Relaxed crystal structures

Ca3AuN (Pm-3m), relaxed in r2SCAN:
{"group": "Pm-3m", "cell": {"a": 4.804}, "sites": [["Ca", "3c", 0, 0.5, 0.5], ["Au", "1a", 0, 0, 0], ["N", "1b", 0.5, 0.5, 0.5]]}

Ca3GeN (Pm-3m), relaxed in PBEsol:
{"group": "Pm-3m", "cell": {"a": 4.754}, "sites": [["Ca", "3c", 0, 0.5, 0.5], ["Ge", "1a", 0, 0, 0], ["N", "1b", 0.5, 0.5, 0.5]]}
